Relaxed structures: P42/mnm TaO2(100) on R-3 ZnTiO3(0001)

3 cells of TaO2(100) on 2 of ZnTiO3(0001), with [010] along [1-210]; the film is strained by +2.6% and +2.5% in the plane and −3.6% along its normal. The learned potential PET-MAD placed the film on the substrate, for up to three pairs of terminations. DFT then relaxed up to 6 Å on each side of the interface, with the rest of the substrate held and the rest of the film rigid, and the same atoms of each slab alone.

The interface (78 O, 15 Ta, 16 Ti and 16 Zn atoms), relaxed in r2SCAN+rVV10:
125
Lattice="5.0694 0 0 0 8.7805 0 0 0 43.2" pbc="T T F"
Zn 5.066 -0.001 6.66
Zn 2.531 4.39 6.66
O 3.213 0.046 6.892
O 0.966 1.579 6.893
O 3.417 2.761 6.893
O 0.679 4.436 6.892
O 3.501 5.969 6.893
O 0.883 7.151 6.893
Ti 5.067 2.925 7.718
Ti 2.532 7.315 7.718
Ti 2.533 1.462 8.204
Ti 5.067 5.852 8.204
O 4.207 1.6 9.071
O 1.575 2.839 9.074
O 4.353 4.333 9.073
O 1.672 5.991 9.071
O 4.109 7.23 9.074
O 1.819 8.723 9.073
Zn 2.534 4.388 9.934
Zn 5.069 8.778 9.934
Zn 0 2.926 10.652
Zn 2.534 7.316 10.652
O 3.517 0.088 11.494
O 0.852 1.301 11.494
O 3.235 3.002 11.494
O 0.982 4.478 11.494
O 3.387 5.691 11.494
O 0.7 7.392 11.494
Ti 2.535 1.463 12.309
Ti 0 5.854 12.309
Ti 0 0 12.87
Ti 2.535 4.39 12.87
O 1.682 0.163 13.686
O 4.087 1.375 13.686
O 1.834 2.852 13.686
O 4.217 4.553 13.686
O 1.552 5.766 13.686
O 4.369 7.242 13.686
Zn 0 2.927 14.518
Zn 2.535 7.317 14.518
Zn 2.535 1.463 15.269
Zn 0 5.854 15.269
O 0.7 1.538 16.101
O 3.517 3.015 16.101
O 0.852 4.227 16.101
O 3.235 5.929 16.101
O 0.982 7.405 16.101
O 3.387 8.618 16.101
Ti 0 0 16.917
Ti 2.535 4.39 16.917
Ti 0 2.927 17.478
Ti 2.535 7.317 17.478
O 4.369 1.389 18.293
O 1.682 3.09 18.293
O 4.087 4.302 18.293
O 1.834 5.779 18.293
O 4.217 7.48 18.293
O 1.552 8.693 18.293
Zn 2.528 1.464 19.117
Zn 5.066 5.857 19.109
Zn 5.056 0.049 19.857
Zn 2.583 4.382 19.898
O 0.808 7.157 20.626
O 3.283 0.053 20.71
O 0.963 1.566 20.688
O 0.723 4.426 20.694
O 3.419 2.74 20.766
O 3.561 5.976 20.752
Ti 2.39 7.309 21.47
Ti 0.081 2.975 21.591
Ti 2.578 1.451 22.015
Ti 5.034 5.851 22.12
O 1.71 5.94 22.705
O 1.815 8.651 22.68
O 1.494 2.747 22.866
O 4.387 4.342 22.878
O 3.958 1.619 23.265
O 4.33 7.067 23.408
Zn 2.491 4.341 23.503
Zn 0.682 0.181 24.106
O 2.938 3.149 25.065
O 2.853 5.694 25.115
O 2.543 8.726 25.17
Ta 3.814 1.407 25.32
Ta 3.876 7.331 25.285
Ta 3.762 4.395 26.361
O 4.744 2.652 26.63
O 4.835 6.093 26.555
O 4.541 8.746 26.732
O 1.925 1.449 27.372
O 2.258 4.387 27.431
O 1.912 7.319 27.433
Ta 0.955 0.006 28.074
Ta 0.851 3.051 28.227
Ta 0.847 5.711 28.235
O 4.906 1.465 29.25
O 4.889 7.269 29.238
O 4.881 4.362 29.45
O 2.354 2.915 29.655
O 2.342 5.833 29.667
O 2.325 8.774 29.682
Ta 3.397 1.452 30.623
Ta 3.397 4.378 30.623
Ta 3.397 7.305 30.623
O 4.427 2.915 31.702
O 4.427 5.842 31.702
O 4.427 8.769 31.702
O 1.945 1.446 32.012
O 1.945 4.373 32.012
O 1.945 7.3 32.012
Ta 0.839 2.911 33.005
Ta 0.839 5.838 33.005
Ta 0.839 8.765 33.005
O 4.854 1.448 34.115
O 4.854 4.375 34.115
O 4.854 7.302 34.115
O 2.19 2.918 34.543
O 2.19 5.845 34.543
O 2.19 8.772 34.543
Ta 3.389 1.458 35.335
Ta 3.389 4.385 35.335
Ta 3.389 7.312 35.335
O 3.726 2.919 36.566
O 3.726 5.846 36.566
O 3.726 8.772 36.566

The strained slab of P42/mnm TaO2(100) alone (30 O and 15 Ta atoms), relaxed in r2SCAN+rVV10:
45
Lattice="5.0694 0 0 0 8.7805 0 0 0 25.6" pbc="T T F"
O 3.36 2.935 6.696
O 2.772 5.897 7.131
O 2.773 8.757 7.131
Ta 3.43 1.598 8.096
Ta 3.433 4.275 8.093
Ta 3.219 7.326 8.249
O 4.537 0.002 8.948
O 4.717 2.934 8.901
O 4.539 5.871 8.945
O 1.985 1.453 9.378
O 1.989 4.42 9.375
O 1.823 7.328 9.523
Ta 0.827 0.171 10.506
Ta 0.913 2.944 10.476
Ta 0.83 5.701 10.503
O 4.918 7.328 11.406
O 4.819 1.5 11.507
O 4.817 4.376 11.51
O 2.378 2.936 11.828
O 2.31 5.886 11.824
O 2.306 8.769 11.825
Ta 3.359 1.474 12.877
Ta 3.359 4.401 12.877
Ta 3.359 7.328 12.877
O 4.389 0.011 13.956
O 4.389 2.938 13.956
O 4.389 5.865 13.956
O 1.907 1.469 14.266
O 1.907 4.396 14.266
O 1.907 7.323 14.266
Ta 0.801 0.007 15.259
Ta 0.801 2.934 15.259
Ta 0.801 5.861 15.259
O 4.816 1.471 16.369
O 4.816 4.398 16.369
O 4.816 7.325 16.369
O 2.152 0.014 16.797
O 2.152 2.941 16.797
O 2.152 5.868 16.797
Ta 3.351 1.481 17.588
Ta 3.351 4.407 17.588
Ta 3.351 7.334 17.588
O 3.687 0.015 18.819
O 3.687 2.942 18.819
O 3.687 5.868 18.819
